Relaxed surfaces of CoNiW4B4 (Pmmm)

Miller indices refer to the conventional cell with roughly a = 7.1 Å, b = 4.5 Å, c = 3.2 Å. A slab's termination, or an adsorbate's site, needn't be the most stable one. Unless it was free, the lattice is the bulk crystal's, which may come from another functional.

A (211) slab (20 B, 5 Co, 5 Ni and 20 W atoms), relaxed in r2SCAN:
50
Lattice="5.5436 0 0 -1.8999 8.7776 0 0 0 23.9963" pbc="T T F"
B 3.754 1.903 7.441
B 2.841 6.304 7.435
B -0.243 1.126 7.683
B -1.172 5.519 7.67
Co 1.788 1.498 7.829
W -0.095 3.378 7.772
Ni 0.851 5.878 7.773
W -1.042 7.8 7.77
W 2.734 3.956 8.053
W 1.776 8.337 8.054
B 2.012 0.332 9.475
B 1.05 4.716 9.459
W 3.697 1.907 9.725
W 2.73 6.313 9.723
Co 0.021 0.051 9.849
Ni 4.584 4.416 9.915
W 0.874 2.475 10.091
W -0.065 6.867 10.103
B 2.571 4.078 10.313
B 1.658 8.449 10.328
B 3.809 7.583 11.542
B 4.785 3.17 11.573
W 1.866 0.352 11.787
W 0.917 4.763 11.799
Ni 2.772 2.844 11.998
Co 1.822 7.233 11.998
W 4.626 0.925 12.197
W 3.678 5.335 12.209
B 0.758 2.517 12.423
B -0.165 6.882 12.454
B 2.973 1.61 13.684
B 1.986 6.017 13.669
W 4.67 3.212 13.905
W 3.709 7.599 13.894
Ni 0.96 1.272 14.081
Co -0.021 5.637 14.147
W 1.847 3.781 14.271
W 0.914 8.152 14.273
B 4.494 0.972 14.537
B 3.531 5.356 14.521
W 2.81 1.732 15.943
W 1.868 6.128 15.943
W 0.095 2.31 16.224
Co 3.755 4.19 16.167
W -0.858 6.665 16.226
Ni 2.793 8.587 16.223
B 1.172 0.169 16.326
B 0.243 4.562 16.314
B 1.79 3.785 16.555
B 0.803 8.162 16.561

A (010) slab (24 B, 6 Co, 6 Ni and 24 W atoms), relaxed in r2SCAN with the first 22 atoms held:
60
Lattice="6.356 0 0 0 7.0657 0 0 0 28.3667" pbc="T T F"
B 1.589 0 11.912
B 4.767 0 11.912
B 0 3.533 12.316
B 3.178 3.533 12.316
Co 0 0 13.239
Co 3.178 0 13.239
W 1.589 2.105 13.239
W 4.767 2.105 13.239
W 1.589 4.961 13.239
W 4.767 4.961 13.239
B 0 3.533 14.161
B 3.178 3.533 14.161
B 1.589 0 14.565
B 4.767 0 14.565
W 0 1.407 15.51
W 3.178 1.407 15.51
Ni 1.589 3.533 15.51
Ni 4.767 3.533 15.51
W 0 5.659 15.51
W 3.178 5.659 15.51
B 1.589 0 16.454
B 4.767 0 16.454
B 4.767 0 7.963
B 0.005 3.533 7.983
B 3.173 3.533 7.983
Co 0.161 0 8.668
Co 3.017 0 8.668
W 1.589 2.132 8.732
W 4.767 2.148 8.668
W 1.589 4.933 8.732
W 4.767 4.918 8.668
B 0.004 3.533 9.723
B 3.174 3.533 9.723
B 4.767 0 9.911
B 1.589 0 10.085
W 3.185 1.407 10.945
W 6.349 1.407 10.945
W 3.185 5.658 10.945
W 6.349 5.658 10.945
Ni 1.589 3.533 11.01
Ni 4.767 3.533 10.99
B 3.189 3.533 16.878
B 6.345 3.533 16.878
Co 3.216 0 17.778
Co 6.318 0 17.778
W 1.589 2.107 17.801
W 4.767 2.089 17.818
W 1.589 4.959 17.801
W 4.767 4.977 17.818
B 3.189 3.533 18.782
B 6.345 3.533 18.782
B 1.589 0 18.997
B 4.767 0 19.266
W 0.071 1.404 19.968
W 3.107 1.404 19.968
Ni 1.589 3.533 20.026
W 0.071 5.662 19.968
W 3.107 5.662 19.968
Ni 4.767 3.533 20.062
B 1.589 0 20.801

A (100) slab (8 B, 2 Co, 2 Ni and 8 W atoms), relaxed in r2SCAN with the first 6 atoms held:
20
Lattice="3.178 0 0 0 4.5422 0 0 0 27.4438" pbc="T T F"
W 0 2.271 12.31
W 1.589 0 13.008
B 0 0.923 14.436
Ni 1.589 2.271 14.436
B 0 3.62 14.436
W 1.589 0 15.863
Ni 1.589 2.271 7.429
B 0 0.928 7.532
B 0 3.614 7.532
W 1.589 0 8.757
W 0 2.271 9.481
Co 0 0 10.923
B 1.589 1.328 10.904
B 1.589 3.214 10.904
W 0 2.271 16.57
Co 0 0 17.948
B 1.589 1.322 17.98
B 1.589 3.22 17.98
W 0 2.271 19.409
W 1.589 0 19.945

A (121) slab (24 B, 6 Co, 6 Ni and 24 W atoms), relaxed in r2SCAN:
60
Lattice="7.7475 0 0 -2.6072 7.3643 0 0 0 24.4007" pbc="T T F"
W 6.457 0.939 7.566
B 3.134 3.366 7.595
W 1.249 4.627 7.554
B -2.026 7.039 7.605
Ni 3.859 1.41 7.768
Co -1.297 5.096 7.79
B -0.605 3.106 7.852
B 1.977 6.777 7.851
W 3.885 5.565 8.148
W 1.293 1.886 8.159
W 5.151 3.241 9.047
W -0.056 6.904 9.034
B -0.631 1.995 9.409
B 1.94 5.682 9.373
Co -0.001 0.002 9.583
Ni 2.579 3.681 9.588
B 3.224 1.706 9.68
B 5.797 5.412 9.676
W 5.185 0.473 9.866
W 0.002 4.151 9.877
W 1.261 1.824 10.933
W 3.851 5.518 10.943
B 3.201 0.557 11.108
B 5.778 4.234 11.123
Co 6.434 2.29 11.304
Ni 1.263 5.974 11.305
B 7.084 0.328 11.477
B 1.908 4 11.493
W 3.878 2.736 11.655
W -1.308 6.416 11.65
W -0.041 4.108 12.746
W 5.145 0.428 12.75
B 1.928 2.845 12.908
B 4.5 6.516 12.924
Ni 2.574 0.87 13.096
Co 5.151 4.554 13.096
B 5.807 2.61 13.277
B 0.636 6.287 13.293
W -0.015 1.326 13.458
W 2.575 5.02 13.468
W 3.835 2.693 14.524
W -1.349 6.371 14.534
B 5.787 1.432 14.724
B 0.613 5.138 14.721
Ni 1.258 3.163 14.812
Co 3.838 6.842 14.818
B 1.897 1.162 15.028
B 4.468 4.85 14.992
W 6.434 3.603 15.353
W 1.285 7.304 15.367
W 2.544 4.958 16.242
W -0.049 1.279 16.253
B 1.859 0.067 16.55
B 4.442 3.738 16.549
Co 5.134 1.748 16.61
Ni -0.022 5.435 16.632
W 2.588 2.217 16.847
B 0.703 3.478 16.806
W 5.128 5.905 16.835
B 3.255 7.169 16.796
